Relaxed structures from a DFT study of ClF3 adsorbed on Si0.5Ge0.5(100), with OH on each dimer's Si and H on its Ge, on alternate sides of the row

They can include metastable forms and reference structures, such as a clean host or a free molecule. Learned potentials proposed many of the starting structures, and made any amorphous part.

A slab (ClF3Ge28H24O4Si28), relaxed in r2SCAN+rVV10 with the first 32 atoms held:
88
Lattice="11.0667 0 0 0 11.0667 0 0 0 32" pbc="T T F"
H 3.598 0.842 5.015
H 9.121 0.841 5.006
H 4.704 1.916 5.021
H 10.257 1.954 5.036
H 0.807 3.582 5.037
H 6.372 3.599 5.017
H 1.93 4.685 5.029
H 7.483 4.721 5.046
H 9.133 6.326 5.044
H 3.584 6.371 5
H 4.724 7.489 5.036
H 10.237 7.505 5.044
H 0.831 9.102 5.049
H 6.342 9.119 5.042
H 1.928 10.234 5.017
H 7.467 10.225 5.018
Ge 2.767 0 5.959
Ge 8.3 0 5.959
Si 0 2.767 5.959
Ge 5.533 2.767 5.959
Ge 2.767 5.533 5.959
Si 8.3 5.533 5.959
Si 0 8.3 5.959
Si 5.533 8.3 5.959
Si 1.383 1.383 7.343
Ge 6.917 1.383 7.343
Si 4.15 4.15 7.343
Ge 9.683 4.15 7.343
Si 1.383 6.917 7.343
Si 6.917 6.917 7.343
Ge 4.15 9.683 7.343
Ge 9.683 9.683 7.343
Si 2.723 2.809 8.672
Si 0.047 5.515 8.703
Ge 5.537 5.532 8.723
Ge 2.753 8.278 8.744
Si 8.256 8.3 8.687
Si 5.546 11.051 8.714
Ge 0.003 0.042 8.761
Ge 8.335 2.737 8.787
Ge 4.109 1.385 9.988
Ge 9.665 6.905 9.992
Si 1.367 4.131 10.128
Si 6.94 4.162 10.063
Si 1.398 9.701 10.065
Si 9.721 1.395 10.226
Ge 4.163 6.917 10.22
Ge 6.903 9.665 10.159
Ge 5.527 2.784 11.365
Si 8.291 5.535 11.37
Ge 11.05 8.329 11.378
Si 2.767 11.058 11.372
Si 0.047 2.762 11.57
Ge 2.717 5.501 11.61
Si 5.529 8.316 11.634
Ge 8.345 11.045 11.618
Si 1.451 1.291 12.832
Si 6.993 6.86 12.83
Ge 6.81 1.393 12.901
Ge 4.191 4.073 12.949
Ge 9.684 4.247 12.863
Ge 1.288 6.991 12.936
Si 9.771 9.614 12.928
Si 4.074 9.765 12.855
Si 4.996 0.436 14.133
Ge 7.766 3.309 14.054
Si 6.035 5.1 14.067
Ge 8.799 7.777 14.137
Ge 2.255 8.878 14.146
Si 0.5 10.6 14.112
Ge 3.255 2.169 14.161
Si 10.556 6.056 14.186
H 2.835 2.531 15.592
O 5.611 5.575 15.64
H 8.345 8.142 15.562
H 2.656 8.528 15.584
O 5.404 10.948 15.635
F 8.222 2.795 15.688
O 11.063 5.639 15.685
O 0.187 10.991 15.686
H 10.634 0.637 15.868
H 6.012 6.402 15.937
H 5.827 0.5 16.239
H 10.488 5.758 16.453
H 5.808 4.621 16.806
F 6.09 4.08 17.563
Cl 8.05 5.256 17.811
F 9.458 6.172 17.926

A slab (ClF3Ge28H24O4Si28), relaxed in r2SCAN+rVV10 with the first 32 atoms held:
88
Lattice="11.0667 0 0 0 11.0667 0 0 0 32" pbc="T T F"
H 3.598 0.842 5.015
H 9.121 0.841 5.006
H 4.704 1.916 5.021
H 10.257 1.954 5.036
H 0.807 3.582 5.037
H 6.372 3.599 5.017
H 1.93 4.685 5.029
H 7.483 4.721 5.046
H 9.133 6.326 5.044
H 3.584 6.371 5
H 4.724 7.489 5.036
H 10.237 7.505 5.044
H 0.831 9.102 5.049
H 6.342 9.119 5.042
H 1.928 10.234 5.017
H 7.467 10.225 5.018
Ge 2.767 0 5.959
Ge 8.3 0 5.959
Si 0 2.767 5.959
Ge 5.533 2.767 5.959
Ge 2.767 5.533 5.959
Si 8.3 5.533 5.959
Si 0 8.3 5.959
Si 5.533 8.3 5.959
Si 1.383 1.383 7.343
Ge 6.917 1.383 7.343
Si 4.15 4.15 7.343
Ge 9.683 4.15 7.343
Si 1.383 6.917 7.343
Si 6.917 6.917 7.343
Ge 4.15 9.683 7.343
Ge 9.683 9.683 7.343
Si 2.723 2.808 8.673
Si 0.046 5.518 8.703
Ge 5.538 5.529 8.719
Ge 2.755 8.275 8.743
Si 8.256 8.307 8.688
Si 5.547 11.051 8.715
Ge 0.001 0.04 8.761
Ge 8.333 2.737 8.788
Ge 4.118 1.391 9.987
Ge 9.661 6.907 9.99
Si 1.364 4.13 10.127
Si 6.934 4.159 10.063
Si 1.398 9.696 10.062
Si 9.715 1.39 10.226
Ge 4.17 6.916 10.217
Ge 6.909 9.675 10.167
Ge 5.536 2.776 11.377
Si 8.283 5.541 11.359
Ge 11.046 8.331 11.38
Si 2.777 11.052 11.358
Ge 8.336 0 11.645
Si 0.032 2.765 11.566
Ge 2.732 5.487 11.603
Si 5.545 8.308 11.629
Si 1.459 1.301 12.807
Ge 9.632 4.224 12.848
Si 6.986 6.843 12.836
Si 4.105 9.776 12.835
Ge 6.828 1.436 12.947
Ge 1.29 6.968 12.92
Si 9.753 9.607 12.938
Ge 4.21 4.078 12.954
Si 0.53 10.575 14.029
Si 5.007 0.449 14.146
Ge 3.258 2.166 14.149
Si 6.037 5.096 14.117
Si 10.539 6.012 14.136
Ge 8.806 7.754 14.128
Ge 2.289 8.857 14.098
Ge 7.76 3.342 14.153
F 8.152 10.94 15.521
H 2.803 2.505 15.581
H 8.166 3.039 15.604
O 5.544 5.538 15.635
H 8.381 8.094 15.567
H 2.645 8.551 15.563
O 0.167 10.986 15.64
O 5.369 0.022 15.694
O 10.885 5.451 15.655
H 6.317 10.993 15.87
H 0.81 0.474 16.1
H 0.342 6.014 16.23
H 6.164 6.04 16.171
Cl 9.289 0.613 16.72
F 7.978 1.124 17.581
F 10.339 1.338 17.876

A slab (ClF3Ge28H24O4Si28), relaxed in r2SCAN+rVV10 with the first 32 atoms held:
88
Lattice="11.0667 0 0 0 11.0667 0 0 0 32" pbc="T T F"
H 3.598 0.842 5.015
H 9.121 0.841 5.006
H 4.704 1.916 5.021
H 10.257 1.954 5.036
H 0.807 3.582 5.037
H 6.372 3.599 5.017
H 1.93 4.685 5.029
H 7.483 4.721 5.046
H 9.133 6.326 5.044
H 3.584 6.371 5
H 4.724 7.489 5.036
H 10.237 7.505 5.044
H 0.831 9.102 5.049
H 6.342 9.119 5.042
H 1.928 10.234 5.017
H 7.467 10.225 5.018
Ge 2.767 0 5.959
Ge 8.3 0 5.959
Si 0 2.767 5.959
Ge 5.533 2.767 5.959
Ge 2.767 5.533 5.959
Si 8.3 5.533 5.959
Si 0 8.3 5.959
Si 5.533 8.3 5.959
Si 1.383 1.383 7.343
Ge 6.917 1.383 7.343
Si 4.15 4.15 7.343
Ge 9.683 4.15 7.343
Si 1.383 6.917 7.343
Si 6.917 6.917 7.343
Ge 4.15 9.683 7.343
Ge 9.683 9.683 7.343
Si 5.536 0.012 8.743
Si 2.747 2.793 8.676
Si 0.031 5.521 8.675
Ge 5.544 5.523 8.721
Ge 2.766 8.265 8.741
Si 8.26 8.289 8.68
Ge 0.001 0.047 8.758
Ge 8.324 2.74 8.799
Si 1.325 4.104 10.048
Ge 9.68 6.907 9.993
Si 1.424 9.711 10.038
Ge 4.163 1.466 10.091
Si 6.938 4.176 10.093
Ge 6.896 9.639 10.136
Si 9.706 1.39 10.228
Ge 4.17 6.886 10.221
Ge 11.056 8.366 11.346
Si 8.319 5.523 11.376
Si 2.799 11.048 11.359
Si 0.054 2.762 11.549
Ge 2.618 5.484 11.505
Ge 5.558 2.933 11.567
Si 5.546 8.283 11.636
Ge 8.304 11.033 11.59
Si 1.416 1.22 12.791
Si 7.136 6.939 12.811
Si 4.104 9.744 12.836
Ge 6.844 1.396 12.941
Ge 9.709 4.248 12.871
Ge 1.284 6.997 12.867
Si 9.782 9.648 12.896
Ge 3.796 4.004 13.024
Ge 8.883 7.845 14.131
Ge 2.28 8.845 14.093
Si 0.507 10.552 14.071
Si 5.029 0.377 14.159
Ge 3.18 1.986 14.192
Ge 8.48 2.65 14.231
Cl 6.342 5.64 14.242
Si 10.585 6.083 14.162
F 3.683 5.113 14.429
H 9.536 1.59 14.611
H 8.362 8.196 15.527
H 2.656 8.472 15.534
H 2.714 2.362 15.608
O 0.074 10.946 15.629
O 11 5.686 15.709
O 5.401 10.893 15.66
H 0.864 5.501 15.868
F 5.822 3.232 16.069
H 0.788 0.183 16.198
H 5.983 0.366 16.218
Si 7.372 2.957 16.275
O 7.347 1.497 17.032
H 8.179 1.021 17.116
F 7.913 4.075 17.249

A slab (ClF3Ge28H24O4Si28), relaxed in r2SCAN+rVV10 with the first 32 atoms held:
88
Lattice="11.0667 0 0 0 11.0667 0 0 0 32" pbc="T T F"
H 3.598 0.842 5.015
H 9.121 0.841 5.006
H 4.704 1.916 5.021
H 10.257 1.954 5.036
H 0.807 3.582 5.037
H 6.372 3.599 5.017
H 1.93 4.685 5.029
H 7.483 4.721 5.046
H 9.133 6.326 5.044
H 3.584 6.371 5
H 4.724 7.489 5.036
H 10.237 7.505 5.044
H 0.831 9.102 5.049
H 6.342 9.119 5.042
H 1.928 10.234 5.017
H 7.467 10.225 5.018
Ge 2.767 0 5.959
Ge 8.3 0 5.959
Si 0 2.767 5.959
Ge 5.533 2.767 5.959
Ge 2.767 5.533 5.959
Si 8.3 5.533 5.959
Si 0 8.3 5.959
Si 5.533 8.3 5.959
Si 1.383 1.383 7.343
Ge 6.917 1.383 7.343
Si 4.15 4.15 7.343
Ge 9.683 4.15 7.343
Si 1.383 6.917 7.343
Si 6.917 6.917 7.343
Ge 4.15 9.683 7.343
Ge 9.683 9.683 7.343
Si 2.724 2.808 8.676
Si 0.05 5.512 8.704
Ge 5.538 5.531 8.721
Ge 2.753 8.274 8.742
Si 8.257 8.305 8.689
Si 5.544 11.051 8.714
Ge -0.001 0.04 8.76
Ge 8.334 2.744 8.785
Ge 4.114 1.385 9.992
Ge 9.656 6.895 9.988
Si 1.37 4.13 10.136
Si 6.929 4.155 10.067
Si 1.401 9.703 10.062
Si 9.723 1.404 10.216
Ge 4.163 6.913 10.214
Ge 6.903 9.671 10.163
Ge 5.535 2.769 11.38
Si 8.289 5.528 11.372
Ge 0.003 8.292 11.371
Si 2.768 11.057 11.371
Ge 8.325 0.021 11.614
Si 0.045 2.756 11.574
Ge 2.742 5.486 11.614
Si 5.526 8.315 11.625
Si 1.462 1.294 12.835
Si 6.936 6.829 12.835
Si 4.082 9.767 12.844
Ge 9.645 4.206 12.859
Si 9.8 9.675 12.868
Ge 6.835 1.441 12.954
Ge 4.231 4.08 12.956
Ge 1.321 6.972 12.951
Ge 8.867 7.748 13.9
Si 5.006 0.433 14.129
Ge 3.272 2.178 14.149
Si 10.571 5.99 14.145
Ge 2.275 8.878 14.145
Si 0.51 10.598 14.1
Ge 7.778 3.334 14.179
Si 6.039 5.081 14.172
H 8.466 8.178 15.481
H 2.839 2.517 15.584
H 8.201 2.973 15.61
H 2.676 8.531 15.584
O 5.353 10.904 15.628
O 11.001 11.002 15.593
O 5.547 5.486 15.672
O 10.796 5.548 15.7
H 5.916 6.266 16.127
H 0.554 0.195 16.279
H 5.762 0.413 16.279
H 10.725 6.255 16.367
F 6.555 7.713 16.77
Cl 8.346 7.72 17.024
F 10.158 7.766 17.104
F 8.189 7.297 18.752

A slab (ClF3Ge28H24O4Si28), relaxed in r2SCAN+rVV10 with the first 32 atoms held:
88
Lattice="11.0667 0 0 0 11.0667 0 0 0 32" pbc="T T F"
H 3.598 0.842 5.015
H 9.121 0.841 5.006
H 4.704 1.916 5.021
H 10.257 1.954 5.036
H 0.807 3.582 5.037
H 6.372 3.599 5.017
H 1.93 4.685 5.029
H 7.483 4.721 5.046
H 9.133 6.326 5.044
H 3.584 6.371 5
H 4.724 7.489 5.036
H 10.237 7.505 5.044
H 0.831 9.102 5.049
H 6.342 9.119 5.042
H 1.928 10.234 5.017
H 7.467 10.225 5.018
Ge 2.767 0 5.959
Ge 8.3 0 5.959
Si 0 2.767 5.959
Ge 5.533 2.767 5.959
Ge 2.767 5.533 5.959
Si 8.3 5.533 5.959
Si 0 8.3 5.959
Si 5.533 8.3 5.959
Si 1.383 1.383 7.343
Ge 6.917 1.383 7.343
Si 4.15 4.15 7.343
Ge 9.683 4.15 7.343
Si 1.383 6.917 7.343
Si 6.917 6.917 7.343
Ge 4.15 9.683 7.343
Ge 9.683 9.683 7.343
Si 2.723 2.81 8.674
Si 0.048 5.517 8.703
Ge 5.538 5.528 8.722
Ge 2.755 8.275 8.743
Si 8.257 8.304 8.687
Si 5.546 11.052 8.714
Ge 0.002 0.041 8.76
Ge 8.334 2.737 8.788
Ge 4.114 1.39 9.987
Ge 9.664 6.906 9.99
Si 1.368 4.134 10.132
Si 6.937 4.158 10.066
Si 1.397 9.697 10.06
Si 9.721 1.396 10.226
Ge 4.163 6.91 10.218
Ge 6.904 9.669 10.162
Ge 5.53 2.778 11.378
Si 8.29 5.537 11.362
Ge 11.055 8.323 11.376
Si 2.769 11.056 11.357
Si 0.041 2.768 11.57
Ge 2.724 5.497 11.621
Si 5.535 8.304 11.627
Ge 8.342 11.056 11.625
Si 1.452 1.291 12.814
Si 6.989 6.849 12.832
Si 4.08 9.759 12.829
Ge 6.83 1.42 12.928
Ge 9.661 4.245 12.858
Ge 1.29 6.985 12.943
Si 9.763 9.607 12.916
Ge 4.199 4.072 12.967
Si 5.008 0.418 14.114
Ge 3.265 2.149 14.148
Ge 7.801 3.305 14.134
Si 6.08 5.056 14.071
Ge 8.794 7.774 14.129
Ge 2.251 8.897 14.117
Si 0.48 10.609 14.075
Si 10.537 6.054 14.174
H 2.837 2.472 15.592
H 8.161 2.996 15.599
F 2.581 5.346 15.595
H 8.348 8.143 15.554
H 2.647 8.596 15.571
O 5.374 10.904 15.622
O 11.052 11.047 15.596
O 5.698 5.461 15.677
O 10.875 5.664 15.735
H 0.746 5.497 15.912
H 0.611 0.471 16.136
H 6.324 6.029 16.145
H 5.902 0.397 16.198
Cl 3.728 6.175 16.721
F 2.424 6.721 17.569
F 4.781 6.989 17.813

A slab (ClF3Ge28H24O4Si28), relaxed in r2SCAN+rVV10 with the first 32 atoms held:
88
Lattice="11.0667 0 0 0 11.0667 0 0 0 32" pbc="T T F"
H 3.598 0.842 5.015
H 9.121 0.841 5.006
H 4.704 1.916 5.021
H 10.257 1.954 5.036
H 0.807 3.582 5.037
H 6.372 3.599 5.017
H 1.93 4.685 5.029
H 7.483 4.721 5.046
H 9.133 6.326 5.044
H 3.584 6.371 5
H 4.724 7.489 5.036
H 10.237 7.505 5.044
H 0.831 9.102 5.049
H 6.342 9.119 5.042
H 1.928 10.234 5.017
H 7.467 10.225 5.018
Ge 2.767 0 5.959
Ge 8.3 0 5.959
Si 0 2.767 5.959
Ge 5.533 2.767 5.959
Ge 2.767 5.533 5.959
Si 8.3 5.533 5.959
Si 0 8.3 5.959
Si 5.533 8.3 5.959
Si 1.383 1.383 7.343
Ge 6.917 1.383 7.343
Si 4.15 4.15 7.343
Ge 9.683 4.15 7.343
Si 1.383 6.917 7.343
Si 6.917 6.917 7.343
Ge 4.15 9.683 7.343
Ge 9.683 9.683 7.343
Si 2.722 2.809 8.675
Si 0.047 5.518 8.701
Ge 5.54 5.529 8.723
Ge 2.756 8.273 8.739
Si 8.256 8.306 8.69
Si 5.548 11.052 8.714
Ge 0.001 0.041 8.762
Ge 8.332 2.736 8.787
Ge 4.115 1.387 9.988
Ge 9.667 6.907 9.99
Si 1.361 4.133 10.129
Si 6.938 4.158 10.068
Si 1.399 9.691 10.056
Si 9.712 1.393 10.226
Ge 4.17 6.918 10.216
Ge 6.907 9.676 10.168
Ge 5.534 2.772 11.379
Si 8.298 5.533 11.362
Ge 11.053 8.326 11.379
Si 2.777 11.042 11.353
Si 0.026 2.767 11.566
Ge 2.719 5.506 11.602
Si 5.54 8.312 11.632
Ge 8.338 11.063 11.644
Si 1.437 1.276 12.781
Si 7.006 6.858 12.821
Si 4.087 9.763 12.849
Ge 4.192 4.085 12.943
Ge 9.653 4.24 12.873
Ge 1.3 6.992 12.937
Si 9.766 9.606 12.928
Ge 6.826 1.433 12.955
Si 4.985 0.448 14.131
Ge 3.232 2.157 14.098
Si 6.057 5.086 14.054
Ge 8.815 7.759 14.136
Ge 2.264 8.889 14.135
Si 0.491 10.605 14.079
Ge 7.777 3.332 14.164
Si 10.57 6.035 14.179
H 2.749 2.447 15.531
O 0.001 0.001 15.593
H 8.144 3.024 15.625
O 5.549 5.636 15.578
H 8.359 8.128 15.558
H 2.66 8.546 15.577
O 10.933 5.598 15.721
O 5.3 11.013 15.676
H 0.793 5.643 15.999
H 0.613 0.531 16.111
H 6.21 6.044 16.15
H 5.507 0.632 16.318
F 2.635 5.816 16.358
Cl 3.861 4.596 16.813
F 4.981 3.342 17.265
F 2.7 3.833 17.698

A slab (ClF3Ge28H24O4Si28), relaxed in r2SCAN+rVV10 with the first 32 atoms held:
88
Lattice="11.0667 0 0 0 11.0667 0 0 0 32" pbc="T T F"
H 3.598 0.842 5.015
H 9.121 0.841 5.006
H 4.704 1.916 5.021
H 10.257 1.954 5.036
H 0.807 3.582 5.037
H 6.372 3.599 5.017
H 1.93 4.685 5.029
H 7.483 4.721 5.046
H 9.133 6.326 5.044
H 3.584 6.371 5
H 4.724 7.489 5.036
H 10.237 7.505 5.044
H 0.831 9.102 5.049
H 6.342 9.119 5.042
H 1.928 10.234 5.017
H 7.467 10.225 5.018
Ge 2.767 0 5.959
Ge 8.3 0 5.959
Si 0 2.767 5.959
Ge 5.533 2.767 5.959
Ge 2.767 5.533 5.959
Si 8.3 5.533 5.959
Si 0 8.3 5.959
Si 5.533 8.3 5.959
Si 1.383 1.383 7.343
Ge 6.917 1.383 7.343
Si 4.15 4.15 7.343
Ge 9.683 4.15 7.343
Si 1.383 6.917 7.343
Si 6.917 6.917 7.343
Ge 4.15 9.683 7.343
Ge 9.683 9.683 7.343
Si 2.722 2.81 8.677
Si 0.049 5.518 8.702
Ge 5.538 5.529 8.722
Ge 2.752 8.274 8.741
Si 8.256 8.306 8.69
Si 5.546 11.052 8.712
Ge 0.003 0.041 8.762
Ge 8.335 2.735 8.783
Ge 4.12 1.391 9.988
Ge 9.663 6.903 9.989
Si 1.367 4.137 10.134
Si 6.937 4.151 10.059
Si 1.4 9.696 10.064
Si 9.723 1.4 10.224
Ge 4.158 6.912 10.216
Ge 6.9 9.672 10.164
Ge 5.532 2.78 11.381
Si 8.292 5.522 11.353
Ge 11.052 8.322 11.379
Si 2.786 11.047 11.36
Ge 8.331 0.009 11.622
Si 0.037 2.774 11.575
Ge 2.725 5.494 11.625
Si 5.526 8.306 11.623
Si 1.477 1.307 12.799
Si 6.968 6.823 12.793
Ge 6.84 1.444 12.94
Ge 9.642 4.229 12.874
Si 9.745 9.619 12.906
Si 4.096 9.77 12.853
Ge 4.212 4.075 12.968
Ge 1.284 6.983 12.951
Si 0.502 10.605 14.013
Si 5.047 0.425 14.149
Si 6.047 5.092 14.12
Ge 8.763 7.764 14.066
Ge 2.263 8.886 14.133
Ge 3.282 2.147 14.159
Ge 7.772 3.334 14.171
Si 10.51 6.053 14.158
O 11.057 0.105 15.533
H 8.261 8.068 15.487
H 2.815 2.487 15.587
H 8.174 2.99 15.613
O 5.566 5.563 15.632
H 2.627 8.578 15.593
O 10.801 5.595 15.719
O 5.446 10.999 15.668
H 6.349 0.091 15.98
H 0.643 0.554 16.084
H 6.16 6.133 16.129
H 10.918 6.309 16.356
F 8.215 0.282 16.495
Cl 9.44 10.094 16.81
F 10.569 8.792 17.123
F 8.32 9.295 17.717

A slab (ClF3Ge28H24O4Si28), relaxed in r2SCAN+rVV10 with the first 32 atoms held:
88
Lattice="11.0667 0 0 0 11.0667 0 0 0 32" pbc="T T F"
H 3.598 0.842 5.015
H 9.121 0.841 5.006
H 4.704 1.916 5.021
H 10.257 1.954 5.036
H 0.807 3.582 5.037
H 6.372 3.599 5.017
H 1.93 4.685 5.029
H 7.483 4.721 5.046
H 9.133 6.326 5.044
H 3.584 6.371 5
H 4.724 7.489 5.036
H 10.237 7.505 5.044
H 0.831 9.102 5.049
H 6.342 9.119 5.042
H 1.928 10.234 5.017
H 7.467 10.225 5.018
Ge 2.767 0 5.959
Ge 8.3 0 5.959
Si 0 2.767 5.959
Ge 5.533 2.767 5.959
Ge 2.767 5.533 5.959
Si 8.3 5.533 5.959
Si 0 8.3 5.959
Si 5.533 8.3 5.959
Si 1.383 1.383 7.343
Ge 6.917 1.383 7.343
Si 4.15 4.15 7.343
Ge 9.683 4.15 7.343
Si 1.383 6.917 7.343
Si 6.917 6.917 7.343
Ge 4.15 9.683 7.343
Ge 9.683 9.683 7.343
Si 2.723 2.797 8.666
Si 0.038 5.543 8.73
Ge 5.538 5.533 8.72
Si 8.282 8.289 8.689
Si 5.536 11.055 8.688
Ge 0.003 0.041 8.76
Ge 8.343 2.728 8.785
Ge 2.741 8.277 8.752
Ge 4.14 1.4 9.982
Si 6.96 4.169 10.046
Si 1.353 4.102 10.109
Ge 9.709 6.98 10.088
Ge 6.874 9.644 10.086
Si 1.393 9.713 10.082
Si 9.716 1.372 10.231
Ge 4.148 6.905 10.216
Si 2.81 11.042 11.348
Ge 5.535 2.814 11.359
Si 8.312 5.53 11.361
Ge 8.249 11.037 11.542
Si 0.045 2.741 11.584
Ge 2.695 5.462 11.577
Si 5.559 8.296 11.593
Ge 0.001 8.481 11.556
Si 1.59 1.349 12.79
Si 6.944 6.775 12.8
Si 4.148 9.767 12.819
Ge 6.822 1.436 12.881
Ge 4.207 4.095 12.946
Ge 9.657 4.213 12.866
Ge 1.293 6.942 12.929
Si 9.45 9.598 13.006
F 0.854 0.282 13.758
Si 5.045 0.443 14.121
Ge 7.775 3.3 14.127
Si 6.045 5.048 14.103
Ge 8.708 7.646 14.129
Ge 3.327 2.2 14.169
Si 10.533 6.006 14.181
Ge 2.906 8.261 14.185
F 9.696 10.607 14.236
H 3.948 7.261 14.727
H 2.849 2.55 15.584
H 8.152 2.933 15.573
H 8.248 8.014 15.55
O 5.475 10.909 15.602
O 5.633 5.478 15.656
O 10.892 5.521 15.71
F 0.161 8.992 15.801
H 6.29 6 16.128
Si 1.701 8.793 16.131
H 6.033 0.395 16.157
H 0.356 6.12 16.258
O 1.641 7.433 17.059
Cl 2.307 10.408 17.217
H 2.475 7.027 17.308
